Relaxed structures: La2PdSi3

One point defect at a time was put into La2PdSi3: Pd vacancy; Pd-on-La antisite (next to 12 Si); La interstitial. The perfect cell has 24 atoms. Its lattice was held, and the atoms relaxed.

La2PdSi3 (P6/mmm), relaxed in r2SCAN+SOC:
{"group": "P6/mmm", "cell": {"a": 8.319, "c": 4.41}, "sites": [["La", "1a", 0, 0, 0], ["La", "3f", 0, 0.5, 0], ["Pd", "2d", "1/3", "2/3", 0.5], ["Si", "6m", 0.1654, 0.3309, 0.5]]}

A neutral Pd vacancy in La2PdSi3 (P6/mmm), 24-atom cell, relaxed in r2SCAN:
{"group": "P-6m2", "cell": {"a": 8.319, "c": 8.822}, "sites": [["La", "2i", "2/3", "1/3", 0.2487], ["La", "6n", 0.1656, 0.3311, 0.2472], ["Pd", "1b", 0, 0, 0.5], ["Pd", "1c", "1/3", "2/3", 0], ["Pd", "1d", "1/3", "2/3", 0.5], ["Si", "3j", 0.3353, 0.1677, 0], ["Si", "3j", 0.502, 0.004, 0], ["Si", "3k", 0.3351, 0.1676, 0.5], ["Si", "3k", 0.5005, 0.0011, 0.5]]}

A neutral Pd vacancy in La2PdSi3 (P6/mmm), 24-atom cell, relaxed in PBEsol:
{"group": "P-6m2", "cell": {"a": 8.262, "c": 8.633}, "sites": [["La", "2i", "2/3", "1/3", 0.2487], ["La", "6n", 0.1658, 0.3316, 0.2474], ["Pd", "1b", 0, 0, 0.5], ["Pd", "1c", "1/3", "2/3", 0], ["Pd", "1d", "1/3", "2/3", 0.5], ["Si", "3j", 0.3319, 0.1659, 0], ["Si", "3j", 0.5021, 0.0043, 0], ["Si", "3k", 0.3349, 0.1674, 0.5], ["Si", "3k", 0.5005, 0.0009, 0.5]]}

A neutral Pd vacancy in La2PdSi3 (P6/mmm), 24-atom cell, relaxed in r2SCAN+SOC:
{"group": "P-6m2", "cell": {"a": 8.319, "c": 8.819}, "sites": [["La", "2i", "2/3", "1/3", 0.2487], ["La", "6n", 0.1655, 0.3311, 0.2472], ["Pd", "1b", 0, 0, 0.5], ["Pd", "1c", "1/3", "2/3", 0], ["Pd", "1d", "1/3", "2/3", 0.5], ["Si", "3j", 0.3354, 0.1677, 0], ["Si", "3j", 0.502, 0.004, 0], ["Si", "3k", 0.3351, 0.1676, 0.5], ["Si", "3k", 0.5005, 0.001, 0.5]]}

A neutral Pd-on-La antisite (next to 12 Si) in La2PdSi3 (P6/mmm), 24-atom cell, relaxed in r2SCAN:
{"group": "Amm2", "cell": {"a": 8.822, "b": 14.409, "c": 8.319}, "sites": [["La", "2a", 0, 0, 0.4857], ["La", "2b", 0.5, 0, 0.0076], ["La", "2b", 0.5, 0, 0.5087], ["La", "4d", 0, 0.2492, 0.7564], ["La", "4e", 0.5, 0.2489, 0.7573], ["Pd", "2a", 0, 0, 0.8321], ["Pd", "8f", 0.2489, 0.1657, 0.5076], ["Si", "8f", 0.2426, 0.0834, 0.7619], ["Si", "8f", 0.2539, 0.083, 0.2531], ["Si", "8f", 0.2541, 0.1663, 0.008]]}

A neutral Pd-on-La antisite (next to 12 Si) in La2PdSi3 (P6/mmm), 24-atom cell, relaxed in PBEsol:
{"group": "Amm2", "cell": {"a": 8.633, "b": 14.311, "c": 8.262}, "sites": [["La", "2a", 0, 0, 0.4891], ["La", "2b", 0.5, 0, 0.0065], ["La", "2b", 0.5, 0, 0.5088], ["La", "4d", 0, 0.2492, 0.7566], ["La", "4e", 0.5, 0.2487, 0.7569], ["Pd", "2a", 0, 0, 0.8424], ["Pd", "8f", 0.2486, 0.1661, 0.5068], ["Si", "8f", 0.2444, 0.0834, 0.76], ["Si", "8f", 0.2525, 0.166, 0.0073], ["Si", "8f", 0.2528, 0.0829, 0.2533]]}

A neutral Pd-on-La antisite (next to 12 Si) in La2PdSi3 (P6/mmm), 24-atom cell, relaxed in r2SCAN+SOC:
{"group": "Amm2", "cell": {"a": 8.819, "b": 14.408, "c": 8.319}, "sites": [["La", "2a", 0, 0, 0.4858], ["La", "2b", 0.5, 0, 0.0078], ["La", "2b", 0.5, 0, 0.5086], ["La", "4d", 0, 0.2492, 0.7564], ["La", "4e", 0.5, 0.2489, 0.7573], ["Pd", "2a", 0, 0, 0.8322], ["Pd", "8f", 0.2489, 0.1658, 0.5076], ["Si", "8f", 0.2428, 0.0834, 0.7618], ["Si", "8f", 0.2539, 0.083, 0.2531], ["Si", "8f", 0.2541, 0.1663, 0.0079]]}

A neutral La interstitial in La2PdSi3 (P6/mmm), 24-atom cell, relaxed in r2SCAN:
{"group": "Amm2", "cell": {"a": 8.822, "b": 8.319, "c": 14.409}, "sites": [["La", "2a", 0, 0, 0.0282], ["La", "2a", 0, 0, 0.5031], ["La", "2a", 0, 0, 0.831], ["La", "2b", 0.5, 0, 0.0055], ["La", "2b", 0.5, 0, 0.5012], ["La", "4d", 0, 0.2035, 0.2308], ["La", "4e", 0.5, 0.2386, 0.2458], ["Pd", "4c", 0.2468, 0, 0.6709], ["Pd", "4c", 0.2564, 0, 0.3358], ["Si", "4c", 0.2647, 0, 0.1641], ["Si", "4c", 0.3208, 0, 0.8328], ["Si", "8f", 0.2433, 0.2412, 0.9129], ["Si", "8f", 0.2564, 0.2478, 0.5807]]}

A neutral La interstitial in La2PdSi3 (P6/mmm), 24-atom cell, relaxed in PBEsol:
{"group": "Amm2", "cell": {"a": 8.633, "b": 8.262, "c": 14.311}, "sites": [["La", "2a", 0, 0, 0.0266], ["La", "2a", 0, 0, 0.5023], ["La", "2a", 0, 0, 0.8309], ["La", "2b", 0.5, 0, 0.0066], ["La", "2b", 0.5, 0, 0.501], ["La", "4d", 0, 0.2038, 0.232], ["La", "4e", 0.5, 0.2359, 0.2449], ["Pd", "4c", 0.2454, 0, 0.6721], ["Pd", "4c", 0.2567, 0, 0.3357], ["Si", "4c", 0.2645, 0, 0.1639], ["Si", "4c", 0.329, 0, 0.832], ["Si", "8f", 0.2438, 0.2411, 0.9128], ["Si", "8f", 0.2562, 0.2464, 0.581]]}

A neutral La interstitial in La2PdSi3 (P6/mmm), 24-atom cell, relaxed in r2SCAN+SOC:
{"group": "Amm2", "cell": {"a": 8.819, "b": 8.319, "c": 14.408}, "sites": [["La", "2a", 0, 0, 0.0282], ["La", "2a", 0, 0, 0.503], ["La", "2a", 0, 0, 0.831], ["La", "2b", 0.5, 0, 0.0055], ["La", "2b", 0.5, 0, 0.5013], ["La", "4d", 0, 0.2036, 0.2308], ["La", "4e", 0.5, 0.2387, 0.2458], ["Pd", "4c", 0.2466, 0, 0.6709], ["Pd", "4c", 0.2565, 0, 0.3358], ["Si", "4c", 0.2647, 0, 0.1641], ["Si", "4c", 0.3208, 0, 0.8327], ["Si", "8f", 0.2433, 0.2412, 0.9129], ["Si", "8f", 0.2564, 0.2477, 0.5807]]}
